Relaxed structures from a DFT study of a single Rh adatom at a B step (with a triangular microfacet), with Sb in every second site of its edge, of Rh(111)

They can include metastable forms and reference structures, such as a clean host or a free molecule. Learned potentials proposed many of the starting structures, and made any amorphous part.

A clean slab (Rh94Sb2, net moment 4.7 μB), relaxed in r2SCAN+rVV10 with the first 48 atoms held:
96
Lattice="10.7147 0 0 0 12.564 0 0 0 24.8" pbc="T T F"
Rh 0.001 4.569 2
Rh 2.68 4.569 2
Rh 5.359 4.569 2
Rh 8.037 4.569 2
Rh 1.341 6.853 2.404
Rh 4.019 6.853 2.404
Rh 6.698 6.853 2.404
Rh 9.377 6.853 2.404
Rh 0.001 9.137 2.808
Rh 2.68 9.137 2.808
Rh 5.359 9.137 2.808
Rh 8.037 9.137 2.808
Rh 1.341 11.422 3.212
Rh 4.019 11.422 3.212
Rh 6.698 11.422 3.212
Rh 9.377 11.422 3.212
Rh 0.001 1.142 3.615
Rh 2.68 1.142 3.615
Rh 5.359 1.142 3.615
Rh 8.037 1.142 3.615
Rh 1.341 3.427 4.019
Rh 4.019 3.427 4.019
Rh 6.698 3.427 4.019
Rh 9.377 3.427 4.019
Rh 0.001 5.711 4.423
Rh 2.68 5.711 4.423
Rh 5.359 5.711 4.423
Rh 8.037 5.711 4.423
Rh 1.341 7.995 4.827
Rh 4.019 7.995 4.827
Rh 6.698 7.995 4.827
Rh 9.377 7.995 4.827
Rh 0.001 10.28 5.231
Rh 2.68 10.28 5.231
Rh 5.359 10.28 5.231
Rh 8.037 10.28 5.231
Rh 1.341 0 5.634
Rh 4.019 0 5.634
Rh 6.698 0 5.634
Rh 9.377 0 5.634
Rh 0.001 2.284 6.038
Rh 2.68 2.284 6.038
Rh 5.359 2.284 6.038
Rh 8.037 2.284 6.038
Rh 1.341 4.569 6.442
Rh 4.019 4.569 6.442
Rh 6.698 4.569 6.442
Rh 9.377 4.569 6.442
Rh 0.001 6.848 6.826
Rh 2.681 6.848 6.826
Rh 5.358 6.848 6.826
Rh 8.038 6.848 6.826
Rh 1.341 9.137 7.224
Rh 4.019 9.124 7.246
Rh 6.698 9.137 7.224
Rh 9.377 9.124 7.246
Rh 0 11.414 7.624
Rh 2.682 11.414 7.624
Rh 5.357 11.414 7.624
Rh 8.039 11.414 7.624
Rh 1.341 1.127 8.034
Rh 4.019 1.131 8.042
Rh 6.698 1.127 8.034
Rh 9.377 1.131 8.042
Rh 0.002 3.411 8.43
Rh 2.68 3.411 8.43
Rh 5.359 3.411 8.43
Rh 8.037 3.411 8.43
Rh 1.341 5.716 8.834
Rh 4.019 5.708 8.836
Rh 6.698 5.716 8.834
Rh 9.377 5.708 8.836
Rh 0.012 8.03 9.287
Rh 2.67 8.03 9.287
Rh 5.369 8.03 9.287
Rh 8.027 8.03 9.287
Rh 1.341 10.307 9.632
Rh 4.019 10.298 9.624
Rh 6.698 10.307 9.632
Rh 9.377 10.298 9.624
Rh 0.003 -0.001 10.026
Rh 2.678 -0.001 10.026
Rh 5.36 -0.001 10.026
Rh 8.036 -0.001 10.026
Rh 1.341 2.248 10.424
Rh 6.698 2.248 10.424
Rh 4.019 2.29 10.417
Rh 9.377 2.29 10.417
Rh 0.03 4.503 10.82
Rh 2.651 4.503 10.82
Rh 5.387 4.503 10.82
Rh 8.009 4.503 10.82
Rh 1.341 6.795 11.213
Rh 6.698 6.795 11.213
Sb 4.019 6.826 11.381
Sb 9.377 6.826 11.381

A clean slab (Rh94Sb2), relaxed in PBEsol with the first 48 atoms held:
96
Lattice="10.692 0 0 0 12.5375 0 0 0 24.7477" pbc="T T F"
Rh 0.001 4.559 1.996
Rh 2.674 4.559 1.996
Rh 5.347 4.559 1.996
Rh 8.02 4.559 1.996
Rh 1.338 6.839 2.399
Rh 4.011 6.839 2.399
Rh 6.684 6.839 2.399
Rh 9.357 6.839 2.399
Rh 0.001 9.118 2.802
Rh 2.674 9.118 2.802
Rh 5.347 9.118 2.802
Rh 8.02 9.118 2.802
Rh 1.338 11.398 3.205
Rh 4.011 11.398 3.205
Rh 6.684 11.398 3.205
Rh 9.357 11.398 3.205
Rh 0.001 1.14 3.608
Rh 2.674 1.14 3.608
Rh 5.347 1.14 3.608
Rh 8.02 1.14 3.608
Rh 1.338 3.419 4.011
Rh 4.011 3.419 4.011
Rh 6.684 3.419 4.011
Rh 9.357 3.419 4.011
Rh 0.001 5.699 4.414
Rh 2.674 5.699 4.414
Rh 5.347 5.699 4.414
Rh 8.02 5.699 4.414
Rh 1.338 7.978 4.817
Rh 4.011 7.978 4.817
Rh 6.684 7.978 4.817
Rh 9.357 7.978 4.817
Rh 0.001 10.258 5.22
Rh 2.674 10.258 5.22
Rh 5.347 10.258 5.22
Rh 8.02 10.258 5.22
Rh 1.338 0 5.622
Rh 4.011 0 5.622
Rh 6.684 0 5.622
Rh 9.357 0 5.622
Rh 0.001 2.28 6.026
Rh 2.674 2.28 6.026
Rh 5.347 2.28 6.026
Rh 8.02 2.28 6.026
Rh 1.338 4.559 6.429
Rh 4.011 4.559 6.429
Rh 6.684 4.559 6.429
Rh 9.357 4.559 6.429
Rh 0.001 6.834 6.808
Rh 2.675 6.834 6.808
Rh 5.347 6.834 6.808
Rh 8.021 6.834 6.808
Rh 1.338 9.116 7.205
Rh 4.011 9.105 7.223
Rh 6.684 9.116 7.205
Rh 9.357 9.105 7.223
Rh 0 11.393 7.603
Rh 2.676 11.393 7.603
Rh 5.346 11.393 7.603
Rh 8.022 11.393 7.603
Rh 1.338 1.126 8.012
Rh 4.011 1.129 8.021
Rh 6.684 1.126 8.012
Rh 9.357 1.129 8.021
Rh 0.001 3.403 8.412
Rh 2.675 3.403 8.412
Rh 5.347 3.403 8.412
Rh 8.021 3.403 8.412
Rh 1.338 5.702 8.816
Rh 4.011 5.696 8.817
Rh 6.684 5.702 8.816
Rh 9.357 5.696 8.817
Rh 0.012 8.014 9.262
Rh 2.663 8.014 9.262
Rh 5.358 8.014 9.262
Rh 8.009 8.014 9.262
Rh 1.338 10.288 9.6
Rh 4.011 10.28 9.594
Rh 6.684 10.288 9.6
Rh 9.357 10.28 9.594
Rh 0.003 0 9.995
Rh 2.673 0 9.995
Rh 5.348 0 9.995
Rh 8.019 0 9.995
Rh 1.338 2.239 10.393
Rh 6.684 2.239 10.393
Rh 4.011 2.283 10.389
Rh 9.357 2.283 10.389
Rh 0.03 4.489 10.791
Rh 2.646 4.489 10.791
Rh 5.376 4.489 10.791
Rh 7.992 4.489 10.791
Rh 1.338 6.773 11.18
Rh 6.684 6.773 11.18
Sb 4.011 6.806 11.356
Sb 9.357 6.806 11.356

A clean slab (Rh94Sb2), relaxed in RPBE with the first 48 atoms held:
96
Lattice="10.9002 0 0 0 12.7817 0 0 0 25.2295" pbc="T T F"
Rh 0.001 4.648 2.035
Rh 2.727 4.648 2.035
Rh 5.451 4.648 2.035
Rh 8.177 4.648 2.035
Rh 1.364 6.972 2.445
Rh 4.089 6.972 2.445
Rh 6.814 6.972 2.445
Rh 9.539 6.972 2.445
Rh 0.001 9.296 2.856
Rh 2.727 9.296 2.856
Rh 5.451 9.296 2.856
Rh 8.177 9.296 2.856
Rh 1.364 11.62 3.267
Rh 4.089 11.62 3.267
Rh 6.814 11.62 3.267
Rh 9.539 11.62 3.267
Rh 0.001 1.162 3.678
Rh 2.727 1.162 3.678
Rh 5.451 1.162 3.678
Rh 8.177 1.162 3.678
Rh 1.364 3.486 4.089
Rh 4.089 3.486 4.089
Rh 6.814 3.486 4.089
Rh 9.539 3.486 4.089
Rh 0.001 5.81 4.5
Rh 2.727 5.81 4.5
Rh 5.451 5.81 4.5
Rh 8.177 5.81 4.5
Rh 1.364 8.134 4.91
Rh 4.089 8.134 4.91
Rh 6.814 8.134 4.91
Rh 9.539 8.134 4.91
Rh 0.001 10.458 5.321
Rh 2.727 10.458 5.321
Rh 5.451 10.458 5.321
Rh 8.177 10.458 5.321
Rh 1.364 0 5.732
Rh 4.089 0 5.732
Rh 6.814 0 5.732
Rh 9.539 0 5.732
Rh 0.001 2.324 6.143
Rh 2.727 2.324 6.143
Rh 5.451 2.324 6.143
Rh 8.177 2.324 6.143
Rh 1.364 4.648 6.554
Rh 4.089 4.648 6.554
Rh 6.814 4.648 6.554
Rh 9.539 4.648 6.554
Rh 0 6.965 6.937
Rh 2.728 6.965 6.937
Rh 5.45 6.965 6.937
Rh 8.178 6.965 6.937
Rh 1.364 9.293 7.34
Rh 6.814 9.293 7.34
Rh 4.089 9.28 7.363
Rh 9.539 9.28 7.363
Rh 0 11.614 7.745
Rh 2.728 11.614 7.745
Rh 5.45 11.614 7.745
Rh 8.178 11.614 7.745
Rh 1.364 1.148 8.166
Rh 6.814 1.148 8.166
Rh 4.089 1.151 8.174
Rh 9.539 1.151 8.174
Rh 0.001 3.47 8.573
Rh 2.726 3.47 8.573
Rh 5.452 3.47 8.573
Rh 8.177 3.47 8.573
Rh 1.364 5.816 8.985
Rh 4.089 5.809 8.988
Rh 6.814 5.816 8.985
Rh 9.539 5.809 8.988
Rh 0.012 8.17 9.445
Rh 2.716 8.17 9.445
Rh 5.462 8.17 9.445
Rh 8.166 8.17 9.445
Rh 1.364 10.489 9.78
Rh 4.089 10.481 9.775
Rh 6.814 10.489 9.78
Rh 9.539 10.481 9.775
Rh 0.003 0 10.188
Rh 2.725 0 10.188
Rh 5.453 0 10.188
Rh 8.175 0 10.188
Rh 1.364 2.28 10.594
Rh 4.089 2.33 10.59
Rh 6.814 2.28 10.594
Rh 9.539 2.33 10.59
Rh 0.031 4.577 11
Rh 2.697 4.577 11
Rh 5.481 4.577 11
Rh 8.147 4.577 11
Rh 1.364 6.906 11.402
Rh 6.814 6.906 11.402
Sb 4.089 6.933 11.571
Sb 9.539 6.933 11.571
